Relaxed structures: F-43m CdSe(110) on I-42d CuGaS2(110)

3 cells of CdSe(110) on 2 of CuGaS2(110), with [1-1-2] along [1-10]; the film is strained by +0.2% and −1.1% in the plane and +0.4% along its normal. The learned potential PET-MAD placed the film on the substrate, for up to three pairs of terminations. DFT then relaxed up to 6 Å on each side of the interface, with the rest of the substrate held and the rest of the film rigid, and the same atoms of each slab alone.

The interface (33 Cd, 24 Cu, 24 Ga, 48 S and 33 Se atoms), relaxed in r2SCAN+rVV10:
162
Lattice="4.3727 6.0972 0 -8.5019 6.0972 0 0 0 60.48" pbc="T T F"
S -3.189 2.337 7.653
S -5.254 8.434 7.653
S -7.486 5.406 7.977
S -1.048 5.406 7.977
Cu -1.369 3.237 8.506
Ga -5.573 6.471 8.498
Ga 0.864 6.471 8.498
Cu -3.434 9.334 8.506
Cu -6.149 8.968 9.674
Cu 0.289 8.968 9.674
Ga -2.126 6.092 9.85
Ga 4.312 6.092 9.85
S 0.088 2.283 9.885
S -4.242 5.25 9.852
S 2.195 5.25 9.852
S -1.976 8.38 9.885
S -3.174 2.287 11.719
Ga -1.013 3.061 11.729
S -7.455 5.346 11.736
S -1.018 5.346 11.736
Cu -5.294 6.093 11.714
Cu 1.143 6.093 11.714
S -5.239 8.384 11.719
Ga -3.078 9.158 11.729
Cu 0 0 13.605
S 0.029 2.285 13.607
Ga -4.251 3.049 13.605
Ga 2.186 3.049 13.605
S -4.22 5.337 13.603
S 2.218 5.337 13.603
Cu -2.065 6.097 13.605
S -2.035 8.382 13.607
S -3.187 2.288 15.482
Cu -1.032 3.049 15.481
S -1.003 5.334 15.479
Ga -5.283 6.097 15.481
Ga 1.154 6.097 15.481
S -5.252 8.385 15.482
Cu -3.097 9.146 15.481
S -3.067 11.431 15.479
Ga 0 0 17.357
S 0.031 2.288 17.355
Cu -4.251 3.049 17.357
Cu 2.186 3.049 17.357
S -4.221 5.334 17.358
S 2.216 5.334 17.358
Ga -2.065 6.097 17.357
S -2.033 8.385 17.355
Ga -1.032 3.049 19.232
S -7.438 5.337 19.234
S -1.001 5.337 19.234
Cu -5.283 6.097 19.232
Cu 1.154 6.097 19.232
S -5.254 8.382 19.23
S 1.183 8.382 19.23
Ga -3.097 9.146 19.232
Cu 0 0 21.108
S 0.029 2.285 21.11
Ga -4.251 3.049 21.108
Ga 2.186 3.049 21.108
S -4.22 5.337 21.106
S 2.218 5.337 21.106
Cu -2.065 6.097 21.108
S -2.035 8.382 21.11
S -3.187 2.288 22.986
Cu -1.032 3.049 22.984
S -1.003 5.334 22.982
Ga -5.283 6.097 22.984
Ga 1.154 6.097 22.984
S -5.252 8.385 22.986
Cu -3.097 9.146 22.984
S -3.067 11.431 22.982
Ga -0.001 0.046 24.834
S -0.019 2.318 24.841
Cu 2.132 3.064 24.835
S -1.954 8.375 24.765
S -4.188 5.329 24.886
S 2.214 5.354 24.898
Ga -2.038 6.096 24.855
Cu -4.168 3.03 24.966
Ga -3.158 9.177 26.503
S -7.327 5.344 26.636
S -5.266 8.362 26.672
Ga -1.036 3.052 26.773
S -0.966 5.347 26.756
Cu -5.099 6.06 26.898
Cu 1.235 6.101 26.862
S 1.16 8.383 26.938
Cu -2.611 6.154 28.053
Cu 4.133 6.207 28.108
S -2.29 8.4 28.398
S 0.201 2.266 28.485
Ga -6.19 9.194 28.596
S 2.246 5.338 28.792
Ga -0.143 9.085 28.77
S -4.406 5.244 28.951
Cd -2.971 6.742 30.732
Se -5.239 8.298 30.759
Se -0.486 7.93 30.98
Cd 1.617 6.279 31.094
Se -1.193 2.243 31.305
Cd -7.478 7.124 31.462
Cd -4.936 3.591 32.971
Se -2.824 11.143 33.038
Se -3.012 5.38 33.057
Cd -5.031 9.691 33.073
Se 1.258 4.969 33.306
Cd -1.046 3.649 33.425
Cd -7.155 6.554 35.238
Se -0.74 8.264 35.237
Cd -2.896 6.724 35.337
Cd 1.358 6.667 35.307
Se -5.073 8.197 35.272
Se -0.814 1.989 35.434
Cd -0.796 3.603 37.467
Se -2.938 5.143 37.467
Se 1.354 5.143 37.467
Cd -5.006 9.701 37.467
Cd -0.715 9.701 37.467
Se -2.857 11.24 37.467
Se -0.833 2.094 39.637
Cd -7.192 6.652 39.637
Cd -2.901 6.652 39.637
Cd 1.391 6.652 39.637
Se -5.043 8.191 39.637
Se -0.751 8.191 39.637
Cd -0.796 3.603 41.806
Se -2.938 5.143 41.806
Se 1.354 5.143 41.806
Cd -5.006 9.701 41.806
Cd -0.715 9.701 41.806
Se -2.857 11.24 41.806
Se -0.833 2.094 43.975
Cd -7.192 6.652 43.975
Cd -2.901 6.652 43.975
Cd 1.391 6.652 43.975
Se -5.043 8.191 43.975
Se -0.751 8.191 43.975
Cd -0.796 3.603 46.144
Se -2.938 5.143 46.144
Se 1.354 5.143 46.144
Cd -5.006 9.701 46.144
Cd -0.715 9.701 46.144
Se -2.857 11.24 46.144
Se -0.828 2.143 48.349
Cd -7.188 6.699 48.257
Cd -2.896 6.698 48.257
Cd 1.395 6.698 48.257
Se -5.039 8.24 48.349
Se -0.747 8.24 48.349
Se -2.937 5.161 50.417
Se 1.354 5.161 50.417
Se -2.856 11.258 50.417
Cd -0.797 3.62 50.596
Cd -5.008 9.717 50.596
Cd -0.716 9.717 50.596
Cd -7.176 7.133 52.092
Cd -2.885 7.133 52.092
Cd 1.407 7.133 52.092
Se -0.822 2.261 52.831
Se -5.032 8.358 52.831
Se -0.74 8.358 52.831

The strained slab of F-43m CdSe(110) alone (33 Cd and 33 Se atoms), relaxed in r2SCAN+rVV10:
66
Lattice="4.3727 6.0972 0 -8.5019 6.0972 0 0 0 35.84" pbc="T T F"
Se -0.815 2.251 6.898
Se -5.022 8.348 6.894
Se -0.731 8.347 6.896
Cd -7.169 7.126 7.637
Cd -2.876 7.124 7.635
Cd 1.414 7.123 7.637
Cd -0.793 3.609 9.133
Cd -5.003 9.71 9.129
Cd -0.711 9.711 9.129
Se 1.357 5.148 9.31
Se -2.934 5.152 9.309
Se -2.854 11.248 9.31
Se -0.825 2.132 11.377
Se -5.034 8.233 11.374
Se -0.744 8.232 11.376
Cd -7.18 6.69 11.47
Cd -2.89 6.69 11.47
Cd 1.399 6.689 11.47
Cd -0.795 3.596 13.583
Se -2.937 5.135 13.583
Se 1.355 5.135 13.583
Cd -5.005 9.693 13.583
Cd -0.714 9.693 13.583
Se -2.856 11.232 13.583
Se -0.832 2.086 15.752
Cd -7.192 6.644 15.752
Cd -2.9 6.644 15.752
Cd 1.391 6.644 15.752
Se -5.042 8.184 15.752
Se -0.751 8.184 15.752
Cd -0.795 3.596 17.921
Se -2.937 5.135 17.921
Se 1.355 5.135 17.921
Cd -5.005 9.693 17.921
Cd -0.714 9.693 17.921
Se -2.856 11.232 17.921
Se -0.832 2.086 20.09
Cd -7.192 6.644 20.09
Cd -2.9 6.644 20.09
Cd 1.391 6.644 20.09
Se -5.042 8.184 20.09
Se -0.751 8.184 20.09
Cd -0.795 3.596 22.26
Se -2.937 5.135 22.26
Se 1.355 5.135 22.26
Cd -5.005 9.693 22.26
Cd -0.714 9.693 22.26
Se -2.856 11.232 22.26
Cd -7.187 6.691 24.372
Cd -2.896 6.691 24.372
Cd 1.396 6.691 24.372
Se -0.827 2.135 24.465
Se -5.038 8.233 24.465
Se -0.746 8.233 24.465
Se -2.937 5.154 26.533
Se 1.355 5.153 26.533
Se -2.856 11.251 26.533
Cd -0.797 3.612 26.712
Cd -5.007 9.709 26.712
Cd -0.715 9.709 26.712
Cd -7.175 7.126 28.207
Cd -2.884 7.126 28.207
Cd 1.408 7.126 28.207
Se -0.821 2.253 28.947
Se -5.031 8.351 28.947
Se -0.74 8.35 28.947
